Relaxed structures from a DFT study of the reaction O-H* + HfCp(NMe2)3 → O-Hf(NMe2)3* + CpH (first ligand exchange) on hydroxylated monoclinic HfO2(-111), with 2.3 terminal OH and 2.3 bridging OH per nm²

They can include metastable forms and reference structures, such as a clean host or a free molecule. Learned potentials proposed many of the starting structures, and made any amorphous part.

A slab (C6H29Hf37N3O78), relaxed in r2SCAN+rVV10 with the first 45 atoms held:
153
Lattice="11.8704 0 0 -4.9449 11.0328 0 0 0 30" pbc="T T F"
H 5.751 0.775 6.004
H 0.148 4.439 6
H 6.411 8.122 6.001
O 6.536 0.742 6.556
O 0.933 4.409 6.553
O 7.196 8.091 6.554
H 7.313 2.317 6.789
H 1.708 5.995 6.787
H -3.897 9.674 6.787
O 7.827 3.063 7.194
O 2.221 6.74 7.193
O -3.384 10.418 7.194
O 10.59 0.437 7.717
O 4.985 4.115 7.717
O -0.62 7.793 7.717
O 4.18 0.523 7.891
O -1.425 4.201 7.891
O 4.84 7.878 7.891
O 1.743 1.992 8.309
Hf 9.5 2.307 8.263
O 8.008 5.67 8.308
Hf 3.895 5.984 8.263
O 2.403 9.348 8.307
Hf -1.71 9.662 8.263
Hf 6.26 0.164 8.485
O 8.253 0.694 8.528
Hf 3.756 2.563 8.468
Hf 0.655 3.841 8.484
O 2.648 4.372 8.528
Hf -1.849 6.241 8.467
Hf 6.92 7.519 8.484
O -2.957 8.05 8.527
Hf 4.416 9.918 8.467
Hf 0.508 0.409 8.787
Hf 6.774 4.087 8.787
Hf 1.168 7.764 8.787
O 5.817 2.115 9.188
O 0.213 5.793 9.187
O 6.478 9.47 9.187
O -0.555 2.245 9.378
O 5.71 5.923 9.378
O 0.105 9.6 9.378
O 8.502 3.201 9.729
O 2.897 6.879 9.728
O -2.708 10.556 9.728
O 3.697 2.755 10.428
O -1.908 6.455 10.439
O 4.363 10.122 10.434
O 6.609 0.144 10.79
O 1.006 3.824 10.786
O 7.287 7.51 10.804
O 0.207 0.291 10.942
O 6.474 3.981 10.936
O 0.865 7.664 10.947
Hf 5.497 1.971 11.285
Hf -0.13 5.668 11.317
Hf 6.157 9.331 11.295
Hf -0.269 2.276 11.532
Hf 6.002 5.964 11.537
O 4.224 0.413 11.626
O -1.387 4.083 11.598
O 4.885 7.772 11.605
Hf 0.387 9.638 11.603
O 9.624 1.676 11.672
Hf 8.511 3.489 11.747
O 4.02 5.364 11.664
Hf 2.902 7.178 11.741
O -1.584 9.033 11.7
Hf -2.686 10.842 11.754
Hf 8.358 0.119 11.982
Hf 2.755 3.806 11.956
Hf -2.815 7.45 12.027
O 1.777 1.782 12.346
O 8.037 5.47 12.361
O 2.43 9.158 12.352
O 7.225 1.944 12.503
O 1.63 5.638 12.498
O -3.966 9.307 12.535
O 4.562 3.012 12.821
O 5.204 10.352 12.845
O -1.062 6.639 12.883
O -0.267 2.554 13.557
O 5.983 6.221 13.568
O 0.365 9.9 13.641
O 8.796 3.496 13.895
O 3.208 7.199 13.898
O 2.423 3.686 14.033
O -2.386 10.884 13.98
O -3.16 7.333 14.145
O 3.08 11.02 14.089
Hf 1.468 1.695 14.476
Hf 7.733 5.345 14.487
Hf 2.11 9.036 14.481
O 6.257 8.745 14.739
O 5.601 1.429 14.829
Hf 7.616 1.933 14.809
Hf 4.503 3.262 14.763
O 0.003 5.043 14.796
Hf 1.986 5.604 14.772
Hf -3.651 9.293 14.765
Hf 5.137 10.563 14.805
O 0.235 0.096 14.986
Hf -1.268 3.434 15.034
O 6.513 3.786 14.997
Hf -1.1 6.819 14.962
Hf 4.992 7.154 15.022
O 0.924 7.434 14.998
Hf -0.621 10.93 15.2
O 9.689 1.543 15.348
O 4.063 5.263 15.402
O 3.256 1.779 15.504
O 9.492 5.241 15.535
O -1.512 8.926 15.472
O 3.923 9.005 15.564
O 0.424 2.687 16.091
O 6.674 6.387 16.107
O 1.192 10.09 16.093
H 0.951 3.442 16.469
H 7.187 7.126 16.496
H 1.756 10.784 16.492
O 1.773 4.939 16.712
O 7.486 1.556 16.792
O -3.788 8.772 16.756
H 1.618 0.361 17.221
H 2.619 4.859 17.162
H 6.694 1.826 17.262
N -0.977 6.931 17.317
H 0.496 8.479 17.391
N -1.27 10.833 17.501
Hf -2.064 8.784 17.585
H 1.121 6.869 17.672
H 2.653 1.648 17.819
C 2.464 0.573 17.879
H -0.645 4.929 17.931
H -2.351 5.432 17.885
C 0.262 7.516 17.868
C -1.341 5.758 18.122
H 4.974 1.264 18.322
H 0.677 10.641 18.335
C 4.717 0.201 18.454
H 2.16 0.325 18.904
H 0.183 7.647 18.957
H -1.292 5.995 19.192
H 7.336 8.34 19.176
H 4.363 0.097 19.487
N -2.491 8.646 19.597
C 8.011 8.4 20.031
H -0.594 8.965 20.463
H 7.932 7.46 20.597
H 7.65 9.205 20.689
C -1.625 8.752 20.752
H -1.62 7.824 21.345
H -1.951 9.558 21.427

A slab (C6H29Hf37N3O78), relaxed in r2SCAN+rVV10 with the first 45 atoms held:
153
Lattice="11.8704 0 0 -4.9449 11.0328 0 0 0 30" pbc="T T F"
H 5.751 0.775 6.004
H 0.148 4.439 6
H 6.411 8.122 6.001
O 6.536 0.742 6.556
O 0.933 4.409 6.553
O 7.196 8.091 6.554
H 7.313 2.317 6.789
H 1.708 5.995 6.787
H -3.897 9.674 6.787
O 7.827 3.063 7.194
O 2.221 6.74 7.193
O -3.384 10.418 7.194
O 10.59 0.437 7.717
O 4.985 4.115 7.717
O -0.62 7.793 7.717
O 4.18 0.523 7.891
O -1.425 4.201 7.891
O 4.84 7.878 7.891
O 1.743 1.992 8.309
Hf 9.5 2.307 8.263
O 8.008 5.67 8.308
Hf 3.895 5.984 8.263
O 2.403 9.348 8.307
Hf -1.71 9.662 8.263
Hf 6.26 0.164 8.485
O 8.253 0.694 8.528
Hf 3.756 2.563 8.468
Hf 0.655 3.841 8.484
O 2.648 4.372 8.528
Hf -1.849 6.241 8.467
Hf 6.92 7.519 8.484
O -2.957 8.05 8.527
Hf 4.416 9.918 8.467
Hf 0.508 0.409 8.787
Hf 6.774 4.087 8.787
Hf 1.168 7.764 8.787
O 5.817 2.115 9.188
O 0.213 5.793 9.187
O 6.478 9.47 9.187
O -0.555 2.245 9.378
O 5.71 5.923 9.378
O 0.105 9.6 9.378
O 8.502 3.201 9.729
O 2.897 6.879 9.728
O -2.708 10.556 9.728
O 3.697 2.762 10.431
O -1.908 6.452 10.44
O 4.363 10.12 10.433
O 6.607 0.147 10.789
O 1.007 3.825 10.789
O 7.287 7.507 10.802
O 0.207 0.29 10.94
O 6.473 3.981 10.937
O 0.865 7.663 10.948
Hf 5.492 1.975 11.289
Hf -0.126 5.667 11.317
Hf 6.157 9.328 11.293
Hf -0.269 2.274 11.529
Hf 6.001 5.963 11.539
O 4.222 0.413 11.625
O -1.384 4.083 11.605
O 4.884 7.773 11.603
Hf 0.387 9.639 11.601
O 9.624 1.676 11.664
Hf 8.511 3.488 11.746
O 4.02 5.367 11.671
Hf 2.901 7.182 11.744
O -1.584 9.03 11.697
Hf -2.686 10.839 11.751
Hf 8.358 0.119 11.974
Hf 2.756 3.808 11.967
Hf -2.816 7.448 12.024
O 1.777 1.78 12.342
O 8.04 5.466 12.363
O 2.428 9.164 12.351
O 7.225 1.946 12.502
O 1.631 5.64 12.503
O -3.967 9.303 12.53
O 4.556 3.013 12.832
O 5.21 10.357 12.84
O -1.061 6.637 12.884
O -0.278 2.529 13.559
O 5.995 6.237 13.566
O 0.361 9.899 13.635
O 8.803 3.485 13.894
O 3.206 7.219 13.901
O 2.405 3.676 14.047
O -2.391 10.876 13.973
O -3.16 7.331 14.142
O 3.096 11.03 14.076
Hf 1.475 1.682 14.465
Hf 7.731 5.346 14.489
Hf 2.102 9.046 14.489
O 6.25 8.751 14.729
O 5.602 1.421 14.81
Hf 7.594 1.928 14.799
Hf 4.498 3.258 14.782
O 0 5.04 14.81
Hf 2.006 5.607 14.783
Hf -3.655 9.29 14.76
Hf 5.138 10.566 14.8
O 0.231 0.096 14.989
Hf -1.269 3.435 15.022
O 6.519 3.782 14.998
Hf -1.099 6.822 14.953
Hf 4.989 7.155 15.021
O 0.922 7.435 14.996
Hf -0.62 10.926 15.205
O 4.072 5.255 15.338
O 9.676 1.564 15.423
O 3.255 1.762 15.5
O 9.489 5.242 15.545
O -1.517 8.921 15.467
O 3.925 9.022 15.566
O 0.435 2.675 16.093
O 6.675 6.392 16.102
O 1.175 10.09 16.088
H 1.016 3.382 16.452
H 7.185 7.133 16.49
H 1.701 10.834 16.484
O 7.368 1.354 16.75
O 1.853 5.062 16.743
O -3.797 8.775 16.747
H 0.987 5.228 17.125
H 1.614 0.374 17.241
H 8.2 1.311 17.229
N -0.955 6.943 17.325
H 0.422 8.569 17.416
N -1.279 10.829 17.512
Hf -2.073 8.801 17.581
H 1.172 7.043 17.703
H 2.669 1.66 17.814
C 2.467 0.589 17.889
H -2.381 5.513 17.925
C 0.245 7.592 17.892
H -0.725 4.917 17.99
H 5.1 1.225 18.178
C -1.358 5.806 18.156
C 4.741 0.219 18.428
H 0.65 10.579 18.378
H 2.17 0.359 18.921
H 0.149 7.717 18.98
H 7.395 7.938 19.125
H -1.295 6.056 19.221
H 4.373 0.244 19.46
N -2.521 8.58 19.58
C 8.046 8.082 19.989
H 8.129 7.12 20.517
H -0.702 9.181 20.46
C -1.684 8.795 20.741
H 7.546 8.784 20.674
H -1.527 7.866 21.311
H -2.136 9.521 21.434

A slab (C6H29Hf37N3O78), relaxed in r2SCAN+rVV10 with the first 45 atoms held:
153
Lattice="11.8704 0 0 -4.9449 11.0328 0 0 0 30" pbc="T T F"
H 5.751 0.775 6.004
H 0.148 4.439 6
H 6.411 8.122 6.001
O 6.536 0.742 6.556
O 0.933 4.409 6.553
O 7.196 8.091 6.554
H 7.313 2.317 6.789
H 1.708 5.995 6.787
H -3.897 9.674 6.787
O 7.827 3.063 7.194
O 2.221 6.74 7.193
O -3.384 10.418 7.194
O 10.59 0.437 7.717
O 4.985 4.115 7.717
O -0.62 7.793 7.717
O 4.18 0.523 7.891
O -1.425 4.201 7.891
O 4.84 7.878 7.891
O 1.743 1.992 8.309
Hf 9.5 2.307 8.263
O 8.008 5.67 8.308
Hf 3.895 5.984 8.263
O 2.403 9.348 8.307
Hf -1.71 9.662 8.263
Hf 6.26 0.164 8.485
O 8.253 0.694 8.528
Hf 3.756 2.563 8.468
Hf 0.655 3.841 8.484
O 2.648 4.372 8.528
Hf -1.849 6.241 8.467
Hf 6.92 7.519 8.484
O -2.957 8.05 8.527
Hf 4.416 9.918 8.467
Hf 0.508 0.409 8.787
Hf 6.774 4.087 8.787
Hf 1.168 7.764 8.787
O 5.817 2.116 9.188
O 0.213 5.793 9.187
O 6.478 9.47 9.187
O -0.556 2.245 9.378
O 5.71 5.923 9.378
O 0.104 9.6 9.378
O 8.502 3.201 9.728
O 2.897 6.879 9.728
O -2.708 10.556 9.728
O 3.696 2.756 10.43
O -1.909 6.452 10.439
O 4.363 10.117 10.433
O 6.607 0.144 10.789
O 1.006 3.824 10.788
O 7.286 7.508 10.804
O 0.208 0.291 10.94
O 6.474 3.981 10.936
O 0.865 7.663 10.948
Hf 5.493 1.972 11.287
Hf -0.129 5.668 11.318
Hf 6.159 9.329 11.294
Hf -0.269 2.275 11.532
Hf 6.001 5.962 11.537
O 4.222 0.414 11.627
O -1.385 4.082 11.605
O 4.885 7.772 11.608
Hf 0.386 9.638 11.603
O 9.623 1.676 11.664
Hf 8.511 3.488 11.746
O 4.019 5.366 11.664
Hf 2.901 7.181 11.743
O -1.585 9.033 11.698
Hf -2.687 10.843 11.754
Hf 8.359 0.118 11.974
Hf 2.756 3.807 11.96
Hf -2.814 7.45 12.026
O 1.775 1.783 12.348
O 8.037 5.467 12.363
O 2.428 9.16 12.353
O 7.225 1.943 12.5
O 1.631 5.638 12.5
O -3.966 9.306 12.533
O 4.562 3.018 12.825
O 5.21 10.358 12.841
O -1.063 6.64 12.883
O -0.279 2.533 13.561
O 5.981 6.219 13.568
O 0.36 9.897 13.636
O 8.797 3.481 13.893
O 3.206 7.203 13.901
O 2.42 3.684 14.037
O -2.393 10.883 13.981
O -3.164 7.332 14.144
O 3.094 11.027 14.076
Hf 1.468 1.693 14.479
Hf 7.73 5.344 14.486
Hf 2.1 9.044 14.488
O 6.25 8.75 14.731
O 5.598 1.424 14.803
Hf 7.593 1.926 14.796
Hf 4.503 3.258 14.773
O 0.001 5.042 14.795
Hf 1.987 5.604 14.774
Hf -3.654 9.293 14.764
Hf 5.137 10.566 14.8
O 0.23 0.098 14.993
Hf -1.269 3.435 15.03
O 6.516 3.783 15.003
Hf -1.103 6.821 14.962
Hf 4.989 7.156 15.018
O 0.923 7.434 14.999
Hf -0.623 10.926 15.208
O 9.67 1.56 15.419
O 4.062 5.264 15.4
O 3.257 1.775 15.507
O 9.488 5.237 15.532
O -1.52 8.921 15.466
O 3.923 9.017 15.564
O 0.422 2.689 16.092
O 6.675 6.392 16.101
O 1.176 10.09 16.085
H 0.95 3.445 16.467
H 7.187 7.132 16.489
H 1.701 10.832 16.485
O 7.362 1.363 16.749
O 1.773 4.936 16.712
O -3.797 8.777 16.752
H 1.624 0.378 17.24
H 8.193 1.326 17.232
H 2.617 4.845 17.165
N -0.985 6.929 17.313
H 0.498 8.465 17.377
N -1.272 10.821 17.506
Hf -2.072 8.787 17.584
H 1.108 6.854 17.693
H 2.683 1.653 17.826
C 2.479 0.581 17.89
H -0.672 4.922 17.922
H -2.372 5.445 17.888
C 0.253 7.513 17.868
C -1.356 5.76 18.119
H 5.108 1.199 18.21
C 4.746 0.188 18.435
H 0.652 10.546 18.372
H 2.18 0.341 18.919
H 0.162 7.663 18.954
H -1.297 5.995 19.188
H 7.359 8.13 19.165
H 4.373 0.187 19.466
N -2.505 8.612 19.592
C 8.028 8.234 20.022
H -0.637 9.078 20.45
H 8.035 7.279 20.568
C -1.645 8.777 20.743
H 7.597 8.99 20.696
H -1.559 7.846 21.326
H -2.032 9.547 21.429

A slab (C6H29Hf37N3O78), relaxed in r2SCAN+rVV10 with the first 45 atoms held:
153
Lattice="11.8704 0 0 -4.9449 11.0328 0 0 0 30" pbc="T T F"
H 5.751 0.775 6.004
H 0.148 4.439 6
H 6.411 8.122 6.001
O 6.536 0.742 6.556
O 0.933 4.409 6.553
O 7.196 8.091 6.554
H 7.313 2.317 6.789
H 1.708 5.995 6.787
H -3.897 9.674 6.787
O 7.827 3.063 7.194
O 2.221 6.74 7.193
O -3.384 10.418 7.194
O 10.59 0.437 7.717
O 4.985 4.115 7.717
O -0.62 7.793 7.717
O 4.18 0.523 7.891
O -1.425 4.201 7.891
O 4.84 7.878 7.891
O 1.743 1.992 8.309
Hf 9.5 2.307 8.263
O 8.008 5.67 8.308
Hf 3.895 5.984 8.263
O 2.403 9.348 8.307
Hf -1.71 9.662 8.263
Hf 6.26 0.164 8.485
O 8.253 0.694 8.528
Hf 3.756 2.563 8.468
Hf 0.655 3.841 8.484
O 2.648 4.372 8.528
Hf -1.849 6.241 8.467
Hf 6.92 7.519 8.484
O -2.957 8.05 8.527
Hf 4.416 9.918 8.467
Hf 0.508 0.409 8.787
Hf 6.774 4.087 8.787
Hf 1.168 7.764 8.787
O 5.817 2.115 9.188
O 0.213 5.793 9.187
O 6.478 9.47 9.187
O -0.555 2.245 9.378
O 5.71 5.923 9.378
O 0.105 9.6 9.378
O 8.502 3.201 9.729
O 2.897 6.879 9.728
O -2.708 10.556 9.728
O 3.697 2.756 10.43
O -1.909 6.452 10.439
O 4.362 10.117 10.433
O 6.607 0.145 10.789
O 1.006 3.824 10.788
O 7.286 7.508 10.804
O 0.208 0.291 10.941
O 6.473 3.98 10.936
O 0.865 7.663 10.948
Hf 5.493 1.972 11.287
Hf -0.129 5.668 11.317
Hf 6.159 9.328 11.294
Hf -0.269 2.275 11.532
Hf 6.001 5.962 11.537
O 4.222 0.414 11.627
O -1.385 4.083 11.605
O 4.885 7.772 11.609
Hf 0.386 9.638 11.602
O 9.623 1.676 11.664
Hf 8.511 3.488 11.746
O 4.019 5.366 11.664
Hf 2.901 7.18 11.744
O -1.585 9.033 11.698
Hf -2.687 10.843 11.754
Hf 8.359 0.118 11.974
Hf 2.756 3.807 11.96
Hf -2.814 7.45 12.026
O 1.776 1.783 12.348
O 8.037 5.467 12.363
O 2.428 9.16 12.354
O 7.225 1.943 12.5
O 1.631 5.638 12.5
O -3.966 9.306 12.532
O 4.562 3.017 12.826
O 5.211 10.358 12.841
O -1.063 6.64 12.883
O -0.279 2.533 13.561
O 5.981 6.218 13.568
O 0.36 9.898 13.636
O 8.797 3.482 13.892
O 3.206 7.202 13.901
O 2.42 3.684 14.038
O -2.393 10.883 13.981
O -3.164 7.331 14.143
O 3.095 11.028 14.076
Hf 1.468 1.693 14.478
Hf 7.73 5.344 14.486
Hf 2.099 9.043 14.488
O 6.25 8.75 14.73
O 5.598 1.424 14.804
Hf 7.594 1.927 14.797
Hf 4.504 3.258 14.773
O 0.002 5.042 14.795
Hf 1.987 5.604 14.774
Hf -3.654 9.292 14.764
Hf 5.138 10.566 14.8
O 0.23 0.098 14.994
Hf -1.269 3.436 15.03
O 6.517 3.782 15.004
Hf -1.103 6.821 14.962
Hf 4.99 7.156 15.018
O 0.922 7.434 14.998
Hf -0.623 10.926 15.207
O 9.67 1.561 15.419
O 4.063 5.264 15.4
O 3.257 1.774 15.507
O 9.488 5.237 15.532
O -1.52 8.922 15.465
O 3.924 9.017 15.564
O 0.423 2.689 16.092
O 6.675 6.392 16.102
O 1.176 10.09 16.085
H 0.95 3.445 16.468
H 7.187 7.133 16.488
H 1.701 10.831 16.485
O 7.363 1.361 16.749
O 1.773 4.939 16.713
O -3.797 8.773 16.751
H 1.624 0.381 17.244
H 8.194 1.321 17.231
H 2.618 4.85 17.164
N -0.985 6.931 17.311
H 0.501 8.463 17.369
N -1.272 10.82 17.509
Hf -2.073 8.789 17.585
H 1.105 6.855 17.706
H 2.686 1.655 17.827
C 2.48 0.583 17.893
H -0.665 4.929 17.931
H -2.369 5.443 17.886
C 0.25 7.517 17.868
C -1.355 5.763 18.12
H 5.13 1.19 18.188
C 4.751 0.19 18.431
H 0.647 10.533 18.381
H 2.181 0.346 18.923
H 0.154 7.68 18.952
H 7.387 7.986 19.146
H -1.303 6.004 19.189
H 4.379 0.214 19.462
N -2.511 8.582 19.586
C 8.048 8.113 20.005
H 8.114 7.148 20.53
H -0.671 9.136 20.452
C -1.661 8.775 20.741
H 7.569 8.824 20.695
H -1.522 7.841 21.309
H -2.089 9.511 21.438
